Relaxed crystal structures

NaOH (Pbcm), relaxed in HSE06:
{"group": "Pbcm", "cell": {"a": 3.163, "b": 5.98, "c": 6.171}, "sites": [["Na", "4c", 0.1598, 0.25, 0], ["O", "4d", 0.2882, 0.5729, 0.25], ["H", "4d", 0.4576, 0.9849, 0.25]]}

NaO2H (Cm), relaxed in HSE06:
{"group": "Cm", "cell": {"a": 5.353, "b": 4.583, "c": 3.365, "beta": 105.33}, "sites": [["Na", "2a", 0.5, 0, 0], ["O", "2a", 0.1171, 0, 0.2443], ["O", "2a", 0.9079, 0, 0.8631], ["H", "2a", 0.0282, 0, 0.4743]]}

NaO2H (P21), relaxed in HSE06:
{"group": "P2_1", "cell": {"a": 4.904, "b": 3.9, "c": 4.385, "beta": 106.05}, "sites": [["Na", "2a", 0.3113, 0.5, 0.665], ["O", "2a", 0.1898, 0.9344, 0.3032], ["O", "2a", 0.2246, 0.0137, 0.9918], ["H", "2a", 0.0511, 0.1468, 0.8864]]}

NaBeH3 (Immm), relaxed in HSE06:
{"group": "Immm", "cell": {"a": 6.653, "b": 6.648, "c": 4.941}, "sites": [["Na", "4h", 0, 0.2501, 0.5], ["Be", "4e", 0.1509, 0, 0], ["H", "4g", 0, 0.1616, 0], ["H", "8m", 0.2625, 0, 0.2395]]}

NaBeH3 (C2/m), relaxed in HSE06:
{"group": "I2/m", "cell": {"a": 6.968, "b": 6.777, "c": 5.16, "beta": 91.01}, "sites": [["Na", "4h", 0, 0.2493, 0.5], ["Be", "4i", 0.1388, 0, 0.0676], ["H", "4g", 0, 0.1582, 0], ["H", "4i", 0.1792, 0, 0.3355], ["H", "4i", 0.2967, 0, 0.902]]}

NaBeH3 (R-3c), relaxed in HSE06:
{"group": "R-3c", "cell": {"a": 5.045, "c": 16.179}, "sites": [["Na", "6b", 0, 0, 0], ["Be", "6a", 0, 0, 0.25], ["H", "18e", 0.2762, 0, 0.25]]}

NaHTeO3 (P-1), relaxed in HSE06:
{"group": "P-1", "cell": {"a": 4.123, "b": 6.334, "c": 7.537, "alpha": 83.28, "beta": 79.7, "gamma": 102.49}, "sites": [["Na", "2i", 0.6107, 0.2253, 0.8412], ["Te", "2i", 0.7803, 0.2579, 0.3112], ["O", "2i", 0.5201, 0.1612, 0.1513], ["O", "2i", 0.8172, 0.5576, 0.2656], ["O", "2i", 0.4352, 0.1932, 0.5366], ["H", "2i", 0.3418, 0.3135, 0.5858]]}

NaBeH3 (Pnma), relaxed in HSE06:
{"group": "Pnma", "cell": {"a": 3.929, "b": 4.942, "c": 10.601}, "sites": [["Na", "4c", 0.2579, 0.25, 0.0919], ["Be", "4c", 0.6842, 0.25, 0.6779], ["H", "4c", 0.8159, 0.25, 0.8045], ["H", "8d", 0.7474, 0.0111, 0.6082]]}

NaBeH3 (P212121), relaxed in HSE06:
{"group": "P2_12_12_1", "cell": {"a": 3.92, "b": 4.905, "c": 10.627}, "sites": [["Na", "4a", 0.2382, 0.822, 0.3594], ["Be", "4a", 0.6868, 0.3031, 0.4302], ["H", "4a", 0.8189, 0.2128, 0.5499], ["H", "4a", 0.7515, 0.1218, 0.3293], ["H", "4a", 0.745, 0.5845, 0.41]]}

NaBeH3 (Cmcm), relaxed in r2SCAN:
{"group": "Cmcm", "cell": {"a": 6.054, "b": 10.347, "c": 4.508}, "sites": [["Na", "4c", 0, 0.7634, 0.25], ["Be", "4c", 0, 0.083, 0.25], ["H", "4a", 0, 0, 0], ["H", "8g", 0.1899, 0.1609, 0.25]]}

Na2(H2O2)2(O2) (C2/m), relaxed in HSE06:
{"group": "C2/m", "cell": {"a": 7.915, "b": 8.843, "c": 4.388, "beta": 102.5}, "sites": [["Na", "4h", 0, 0.1895, 0.5], ["O", "4i", -0.0648, 0, 0.8536], ["O", "8j", 0.2561, 0.2273, 0.1587], ["H", "8j", 0.1839, 0.1292, 0.1342]]}

Na2B2O3(OH)2 (P2/c), relaxed in HSE06:
{"group": "P2/c", "cell": {"a": 3.637, "b": 5.355, "c": 11.351, "beta": 97.28}, "sites": [["Na", "4g", 0.7928, 0.5466, 0.3795], ["B", "4g", 0.2024, 0.1077, 0.3547], ["O", "2e", 0, 0.1991, 0.25], ["O", "4g", 0.2563, 0.8522, 0.3676], ["O", "4g", 1.3315, 0.2743, 0.4363], ["H", "4g", 0.3993, 0.8209, 0.4481]]}

Na2B2O3(OH)2 (C2), relaxed in r2SCAN:
{"group": "C2", "cell": {"a": 12.68, "b": 5.335, "c": 3.548, "beta": 115.3}, "sites": [["Na", "4c", 0.1336, 0.562, 0.4572], ["B", "4c", 0.1037, 0.1241, 0.0009], ["O", "2a", 0, 0.2186, 0], ["O", "4c", 0.1142, 0.8671, 0.9617], ["O", "4c", 0.187, 0.2894, 0.0478], ["H", "4c", 0.1945, 0.8349, 0.9769]]}

Na5H5B6O14 (P-1), relaxed in r2SCAN:
{"group": "P-1", "cell": {"a": 3.451, "b": 8.875, "c": 11.645, "alpha": 118.38, "beta": 72.52, "gamma": 107.18}, "sites": [["Na", "1e", 0.5, 0.5, 0], ["Na", "2i", 0.4162, 0.6861, 0.8188], ["Na", "2i", 0.4043, 0.875, 0.6238], ["B", "2i", 0.073, 0.224, 0.7158], ["B", "2i", 0.0793, 0.1492, 0.9069], ["B", "2i", 0.0486, 0.431, 0.6222], ["O", "2i", 0.0533, 0.0659, 0.6139], ["O", "2i", 0.113, 0.253, 0.8419], ["O", "2i", 0.0575, 0.3799, 0.7191], ["O", "2i", -0.0475, 0.9703, 0.8395], ["O", "2i", 0.1174, 0.3136, 0.4915], ["O", "2i", 0.1746, 0.2274, 0.0271], ["O", "2i", -0.0138, 0.5919, 0.6654], ["H", "2i", -0.0653, 0.9118, 0.8961], ["H", "2i", 0.0948, 0.3664, 0.4314], ["H", "1b", 0, 0, 0.5]]}

Na5H5B6O14 (P-1), relaxed in HSE06:
{"group": "P-1", "cell": {"a": 3.523, "b": 8.919, "c": 11.641, "alpha": 118.24, "beta": 73.26, "gamma": 106.62}, "sites": [["Na", "1e", 0.5, 0.5, 0], ["Na", "2i", 0.4212, 0.6828, 0.818], ["Na", "2i", 0.4083, 0.8751, 0.6216], ["B", "2i", 0.076, 0.2217, 0.7144], ["B", "2i", 0.0862, 0.1496, 0.9064], ["B", "2i", 0.0489, 0.4285, 0.6212], ["O", "2i", 0.0499, 0.0645, 0.6135], ["O", "2i", 0.1195, 0.251, 0.84], ["O", "2i", 0.0637, 0.3759, 0.7163], ["O", "2i", 0.9767, 0.9717, 0.838], ["O", "2i", 0.1151, 0.3135, 0.4903], ["O", "2i", 0.1647, 0.229, 0.0283], ["O", "2i", 0.9841, 0.5877, 0.6653], ["H", "2i", 0.9515, 0.9129, 0.8942], ["H", "2i", 0.093, 0.3667, 0.4316], ["H", "1b", 0, 0, 0.5]]}
